Relaxed structures from a DFT study of Ti(NMe2)4 adsorbed on Si(100)-(2×1), with one Cl on each dimer atom

They can include metastable forms and reference structures, such as a clean host or a free molecule. Learned potentials proposed many of the starting structures, and made any amorphous part.

A slab (C8Cl8H40N4Si56Ti), relaxed in r2SCAN+rVV10 with the first 32 atoms held:
117
Lattice="10.8715 0 0 0 10.8715 0 0 0 35" pbc="T T F"
H 0.805 0.805 5.004
H 6.24 0.804 5
H 1.913 1.913 5.004
H 7.35 1.914 5
H 3.523 3.523 5.004
H 8.958 3.522 5
H 4.63 4.63 5.004
H 10.068 4.632 5
H 0.804 6.24 5
H 6.241 6.241 5.004
H 7.348 7.348 5.004
H 1.914 7.35 5
H 3.522 8.958 5
H 8.959 8.959 5.004
H 4.632 10.068 5
H 10.066 10.066 5.004
Si 0 0 5.927
Si 5.436 0 5.927
Si 2.718 2.718 5.927
Si 8.154 2.718 5.927
Si 0 5.436 5.927
Si 5.436 5.436 5.927
Si 2.718 8.154 5.927
Si 8.154 8.154 5.927
Si 4.077 1.359 7.286
Si 9.513 1.359 7.286
Si 1.359 4.077 7.286
Si 6.795 4.077 7.286
Si 4.077 6.795 7.286
Si 9.513 6.795 7.286
Si 1.359 9.513 7.286
Si 6.795 9.513 7.286
Si 8.132 0.023 8.642
Si 5.457 2.696 8.642
Si 10.85 2.74 8.641
Si 8.176 5.414 8.643
Si 2.697 5.458 8.643
Si 0.022 8.132 8.642
Si 5.415 8.175 8.642
Si 2.74 10.85 8.643
Si 1.358 1.361 9.921
Si 4.078 4.077 9.923
Si 6.794 6.795 9.922
Si 9.512 9.513 9.92
Si 6.795 1.36 10.077
Si 9.514 4.077 10.077
Si 1.359 6.795 10.077
Si 4.078 9.511 10.076
Si 0 0.001 11.241
Si 2.715 2.721 11.243
Si 5.438 5.435 11.245
Si 8.152 8.155 11.242
Si 8.154 2.719 11.474
Si 0.002 5.435 11.475
Si 2.72 8.151 11.473
Si 5.436 10.87 11.472
Si 9.577 1.292 12.722
Si 4.01 1.425 12.716
Si 1.428 4.015 12.73
Si 6.733 4.144 12.728
Si 4.143 6.724 12.726
Si 9.446 6.861 12.719
Si 6.86 9.447 12.727
Si 1.296 9.58 12.718
Si 2.214 0.507 13.931
Si 0.502 2.214 13.931
Si 4.936 3.215 13.931
Si 7.654 5.943 13.942
Si 5.935 7.651 13.939
Si 10.372 8.658 13.926
Si 8.66 10.365 13.938
Si 3.227 4.931 13.951
Cl 5.454 2.67 15.849
Cl 2.705 0.019 15.871
Cl 0 2.702 15.869
Cl 2.749 5.423 15.892
Cl 8.184 5.455 15.873
Cl 0.014 8.156 15.856
Cl 5.409 8.155 15.866
Cl 8.173 10.845 15.88
H 0.258 5.309 17.42
H 5.598 5.431 17.417
H 2.802 8.045 17.826
H 1.917 3.398 18.099
H 4.475 4.324 18.21
H 1.587 9.241 18.298
C 5.248 5.071 18.396
C 0.362 5.657 18.458
H 0.249 6.743 18.464
H 6.198 7.542 18.565
C 2.542 8.782 18.595
H 3.309 9.573 18.569
H 6.102 4.566 18.878
H 10.395 5.226 19.028
N 1.633 5.286 19.029
C 1.824 3.852 19.097
N 4.739 6.15 19.206
C 5.754 7.141 19.488
H 0.985 3.358 19.61
H 2.735 3.609 19.657
Ti 2.966 6.326 19.928
N 2.452 8.161 19.899
H 6.581 6.717 20.081
H 5.332 7.978 20.051
H 1.114 9.555 20.743
C 2.093 9.092 20.938
H 2.825 9.911 21.018
H 0.958 5.291 21.774
N 2.99 5.81 21.769
H 2.046 8.58 21.9
H 5.024 6.202 22.097
C 1.819 5.3 22.446
C 4.152 5.816 22.628
H 1.977 4.273 22.812
H 4.395 4.804 22.987
H 1.56 5.917 23.32
H 3.99 6.444 23.518

A slab (C8Cl8H40N4Si56Ti), relaxed in r2SCAN+rVV10 with the first 32 atoms held:
117
Lattice="10.8715 0 0 0 10.8715 0 0 0 35" pbc="T T F"
H 0.805 0.805 5.004
H 6.24 0.804 5
H 1.913 1.913 5.004
H 7.35 1.914 5
H 3.523 3.523 5.004
H 8.958 3.522 5
H 4.63 4.63 5.004
H 10.068 4.632 5
H 0.804 6.24 5
H 6.241 6.241 5.004
H 7.348 7.348 5.004
H 1.914 7.35 5
H 3.522 8.958 5
H 8.959 8.959 5.004
H 4.632 10.068 5
H 10.066 10.066 5.004
Si 0 0 5.927
Si 5.436 0 5.927
Si 2.718 2.718 5.927
Si 8.154 2.718 5.927
Si 0 5.436 5.927
Si 5.436 5.436 5.927
Si 2.718 8.154 5.927
Si 8.154 8.154 5.927
Si 4.077 1.359 7.286
Si 9.513 1.359 7.286
Si 1.359 4.077 7.286
Si 6.795 4.077 7.286
Si 4.077 6.795 7.286
Si 9.513 6.795 7.286
Si 1.359 9.513 7.286
Si 6.795 9.513 7.286
Si 8.132 0.022 8.643
Si 5.457 2.697 8.643
Si 10.851 2.739 8.642
Si 8.176 5.414 8.643
Si 2.696 5.458 8.644
Si 0.023 8.132 8.642
Si 5.414 8.176 8.642
Si 2.74 10.85 8.643
Si 1.359 1.359 9.923
Si 4.077 4.077 9.924
Si 6.793 6.795 9.922
Si 9.514 9.512 9.922
Si 6.794 1.361 10.076
Si 9.515 4.077 10.076
Si 1.359 6.795 10.079
Si 4.076 9.511 10.077
Si 2.718 2.718 11.246
Si 5.434 5.438 11.246
Si 8.153 8.153 11.241
Si 0.003 10.87 11.245
Si 5.434 0 11.471
Si 8.155 2.72 11.472
Si 0.001 5.435 11.476
Si 2.718 8.152 11.477
Si 9.579 1.294 12.721
Si 4.009 1.421 12.724
Si 1.427 4.012 12.729
Si 6.732 4.145 12.723
Si 4.14 6.727 12.731
Si 9.443 6.858 12.723
Si 6.861 9.45 12.719
Si 1.295 9.579 12.729
Si 2.216 0.502 13.948
Si 0.503 2.214 13.936
Si 4.94 3.213 13.931
Si 3.229 4.923 13.946
Si 7.645 5.944 13.942
Si 5.937 7.659 13.934
Si 10.364 8.656 13.93
Si 8.658 10.369 13.932
Cl 2.711 0.017 15.887
Cl 5.459 2.692 15.856
Cl 10.855 2.724 15.864
Cl 2.749 5.397 15.893
Cl 8.129 5.453 15.882
Cl 10.844 8.149 15.867
Cl 5.436 8.188 15.862
Cl 8.172 10.861 15.872
H 2.712 8.01 17.332
H 2.574 2.45 17.563
H 5.395 10.7 17.844
H 1.623 9.134 18.148
H 0.694 0.778 18.215
H 6.535 1.094 18.328
C 2.352 8.34 18.318
H 4.803 7.334 18.484
C 6.107 0.122 18.623
C 2.951 2.32 18.587
H 4.036 2.428 18.566
H 6.929 10.259 18.614
H 1.823 7.485 18.771
N 2.589 1.035 19.134
C 1.157 0.836 19.212
H 2.537 3.143 19.191
N 3.433 8.804 19.152
C 4.4 7.76 19.415
H 0.924 10.775 19.74
H 0.666 1.653 19.761
N 5.463 0.197 19.916
H 3.954 6.927 19.981
H 5.241 8.149 19.995
Ti 3.63 10.539 19.963
H 6.781 1.612 20.756
C 6.363 0.615 20.962
H 7.216 10.797 21.063
N 3.144 10.452 21.812
H 5.839 0.653 21.917
H 2.565 1.593 21.909
H 3.604 8.419 22.052
C 2.614 0.708 22.546
C 3.203 9.258 22.623
H 1.602 0.503 22.928
H 2.207 8.968 22.992
H 3.244 0.95 23.415
H 3.844 9.404 23.505

A slab (C8Cl8H40N4Si56Ti), relaxed in r2SCAN+rVV10 with the first 32 atoms held:
117
Lattice="10.8715 0 0 0 10.8715 0 0 0 35" pbc="T T F"
H 0.805 0.805 5.004
H 6.24 0.804 5
H 1.913 1.913 5.004
H 7.35 1.914 5
H 3.523 3.523 5.004
H 8.958 3.522 5
H 4.63 4.63 5.004
H 10.068 4.632 5
H 0.804 6.24 5
H 6.241 6.241 5.004
H 7.348 7.348 5.004
H 1.914 7.35 5
H 3.522 8.958 5
H 8.959 8.959 5.004
H 4.632 10.068 5
H 10.066 10.066 5.004
Si 0 0 5.927
Si 5.436 0 5.927
Si 2.718 2.718 5.927
Si 8.154 2.718 5.927
Si 0 5.436 5.927
Si 5.436 5.436 5.927
Si 2.718 8.154 5.927
Si 8.154 8.154 5.927
Si 4.077 1.359 7.286
Si 9.513 1.359 7.286
Si 1.359 4.077 7.286
Si 6.795 4.077 7.286
Si 4.077 6.795 7.286
Si 9.513 6.795 7.286
Si 1.359 9.513 7.286
Si 6.795 9.513 7.286
Si 8.132 0.023 8.642
Si 5.457 2.698 8.643
Si 10.85 2.74 8.642
Si 8.175 5.415 8.643
Si 2.697 5.457 8.644
Si 0.024 8.132 8.642
Si 5.414 8.175 8.642
Si 2.74 10.85 8.642
Si 1.36 1.361 9.92
Si 4.079 4.078 9.926
Si 6.794 6.794 9.923
Si 9.515 9.514 9.919
Si 6.795 1.362 10.076
Si 9.513 4.079 10.076
Si 1.36 6.795 10.078
Si 4.077 9.512 10.076
Si 0.001 0.001 11.241
Si 2.717 2.718 11.244
Si 8.156 8.155 11.239
Si 5.437 5.438 11.251
Si 5.435 0 11.47
Si 8.154 2.722 11.473
Si 0.001 5.437 11.473
Si 2.72 8.153 11.476
Si 9.579 1.296 12.719
Si 4.011 1.423 12.723
Si 1.427 4.015 12.725
Si 6.733 4.144 12.732
Si 4.142 6.73 12.733
Si 9.447 6.863 12.721
Si 6.864 9.449 12.716
Si 1.294 9.58 12.722
Si 2.212 0.506 13.937
Si 0.503 2.216 13.93
Si 4.931 3.219 13.932
Si 3.224 4.929 13.945
Si 7.655 5.944 13.943
Si 5.942 7.659 13.934
Si 10.366 8.663 13.93
Si 8.657 10.373 13.932
Cl 2.695 0.017 15.88
Cl 8.164 0.002 15.868
Cl 0.002 2.715 15.864
Cl 5.407 2.715 15.874
Cl 2.752 5.371 15.898
Cl 8.185 5.452 15.873
Cl 5.441 8.211 15.855
Cl 10.865 8.169 15.868
H 5.596 5.448 17.397
H 0.267 5.607 17.378
H 2.796 2.835 17.95
H 1.957 7.542 17.957
H 4.514 6.597 18.186
C 0.378 5.307 18.431
C 5.27 5.833 18.374
H 1.525 1.721 18.472
H 0.265 4.223 18.487
H 6.139 3.326 18.567
H 3.228 1.34 18.795
C 2.493 2.159 18.759
H 6.143 6.324 18.835
N 1.652 5.704 18.977
H 10.414 5.767 18.984
C 1.845 7.138 18.975
N 4.745 4.783 19.211
H 0.998 7.66 19.447
C 5.733 3.766 19.491
H 2.747 7.409 19.536
Ti 2.968 4.683 19.933
N 2.408 2.866 20.02
H 6.588 4.179 20.05
H 5.3 2.959 20.088
H 1.018 1.573 20.937
C 2.008 2.018 21.114
H 2.713 1.184 21.259
N 3.028 5.33 21.731
H 0.963 5.701 21.736
H 1.966 2.593 22.039
H 5.086 5.108 22.041
C 1.831 5.809 22.389
C 4.199 5.47 22.563
H 1.919 6.87 22.668
H 4.374 6.521 22.842
H 1.63 5.247 23.314
H 4.097 4.902 23.5

A slab (C8Cl8H40N4Si56Ti), relaxed in r2SCAN+rVV10 with the first 32 atoms held:
117
Lattice="10.8715 0 0 0 10.8715 0 0 0 35" pbc="T T F"
H 0.805 0.805 5.004
H 6.24 0.804 5
H 1.913 1.913 5.004
H 7.35 1.914 5
H 3.523 3.523 5.004
H 8.958 3.522 5
H 4.63 4.63 5.004
H 10.068 4.632 5
H 0.804 6.24 5
H 6.241 6.241 5.004
H 7.348 7.348 5.004
H 1.914 7.35 5
H 3.522 8.958 5
H 8.959 8.959 5.004
H 4.632 10.068 5
H 10.066 10.066 5.004
Si 0 0 5.927
Si 5.436 0 5.927
Si 2.718 2.718 5.927
Si 8.154 2.718 5.927
Si 0 5.436 5.927
Si 5.436 5.436 5.927
Si 2.718 8.154 5.927
Si 8.154 8.154 5.927
Si 4.077 1.359 7.286
Si 9.513 1.359 7.286
Si 1.359 4.077 7.286
Si 6.795 4.077 7.286
Si 4.077 6.795 7.286
Si 9.513 6.795 7.286
Si 1.359 9.513 7.286
Si 6.795 9.513 7.286
Si 8.133 0.022 8.643
Si 5.457 2.696 8.643
Si 10.85 2.74 8.641
Si 8.176 5.415 8.642
Si 2.697 5.457 8.643
Si 0.022 8.132 8.644
Si 5.413 8.175 8.641
Si 2.739 10.851 8.643
Si 1.358 1.361 9.922
Si 4.077 4.077 9.924
Si 6.794 6.795 9.919
Si 9.513 9.513 9.924
Si 6.795 1.358 10.077
Si 9.516 4.077 10.076
Si 1.36 6.795 10.078
Si 4.076 9.51 10.075
Si 0.001 0.002 11.245
Si 2.715 2.721 11.245
Si 5.438 5.437 11.243
Si 8.149 8.154 11.242
Si 8.157 2.719 11.47
Si 0.003 5.435 11.475
Si 2.72 8.152 11.476
Si 5.434 10.868 11.471
Si 9.579 1.297 12.724
Si 4.007 1.419 12.717
Si 1.429 4.015 12.733
Si 6.734 4.143 12.72
Si 4.146 6.726 12.728
Si 9.444 6.859 12.717
Si 6.857 9.445 12.726
Si 1.294 9.578 12.725
Si 2.213 0.503 13.939
Si 0.505 2.215 13.937
Si 4.94 3.209 13.921
Si 3.236 4.926 13.945
Si 7.655 5.936 13.939
Si 5.942 7.647 13.944
Si 10.359 8.66 13.922
Si 8.655 10.371 13.931
Cl 5.455 2.67 15.841
Cl 2.703 0.012 15.881
Cl 0.017 2.722 15.875
Cl 2.79 5.418 15.896
Cl 8.172 5.433 15.87
Cl 5.441 8.141 15.881
Cl 10.839 8.158 15.86
Cl 8.171 10.858 15.873
H 0.294 5.51 17.437
H 5.677 5.455 17.699
H 1.867 7.538 17.746
H 2.791 3.35 17.898
H 5.106 3.932 18.398
H 3.55 1.88 18.531
H 1.783 2.01 18.455
C 0.327 5.392 18.531
C 5.524 4.909 18.643
C 2.705 2.573 18.666
H 0.243 4.328 18.76
C 1.709 7.343 18.817
H 10.308 5.899 18.935
H 6.52 4.745 19.085
N 1.539 5.935 19.096
H 5.357 7.569 19.07
H 0.827 7.922 19.131
H 2.575 7.744 19.351
N 4.656 5.627 19.544
C 5.22 6.898 19.933
N 2.682 3.152 19.991
Ti 2.901 5.042 20.103
H 6.209 6.771 20.4
H 4.574 7.404 20.656
H 1.571 1.609 20.906
H 3.328 1.423 21.015
C 2.514 2.163 21.028
H 0.939 6.769 21.757
N 2.682 5.633 21.9
H 2.5 2.639 22.009
H 4.463 4.611 22.34
C 1.692 6.495 22.495
C 3.717 5.241 22.834
H 2.144 7.419 22.889
H 4.243 6.115 23.247
H 1.184 6.003 23.338
H 3.305 4.674 23.681

The free adsorbate (C8H24N4Ti), relaxed in r2SCAN+rVV10:
37
C8H24N4Ti
Ti -0.006 -0.012 -0.009
C -1.129 -0.895 2.538
N 0.078 -0.514 1.836
C 1.253 -0.636 2.665
H -1.077 -1.933 2.902
H -1.306 -0.253 3.414
H -1.999 -0.813 1.882
H 1.186 0.008 3.555
H 2.147 -0.353 2.108
H 1.391 -1.668 3.024
C -2.417 -0.712 -1.75
N -1.294 -1.085 -0.926
C -1.203 -2.514 -0.721
H -3.371 -1.038 -1.307
H -2.456 0.371 -1.871
H -2.354 -1.167 -2.749
H -0.36 -2.759 -0.067
H -1.056 -3.054 -1.669
H -2.114 -2.918 -0.252
C -1.026 2.697 0.943
N -0.545 1.818 -0.094
C -0.385 2.493 -1.364
H -1.125 2.155 1.883
H -2.007 3.124 0.687
H -0.341 3.543 1.107
H 0.003 1.806 -2.121
H -1.341 2.892 -1.735
H 0.315 3.34 -1.29
C 2.167 -1.213 -1.757
N 1.719 -0.213 -0.818
C 2.734 0.784 -0.553
H 1.378 -1.941 -1.948
H 2.451 -0.764 -2.721
H 3.048 -1.754 -1.382
H 2.357 1.545 0.136
H 3.632 0.337 -0.1
H 3.054 1.294 -1.474
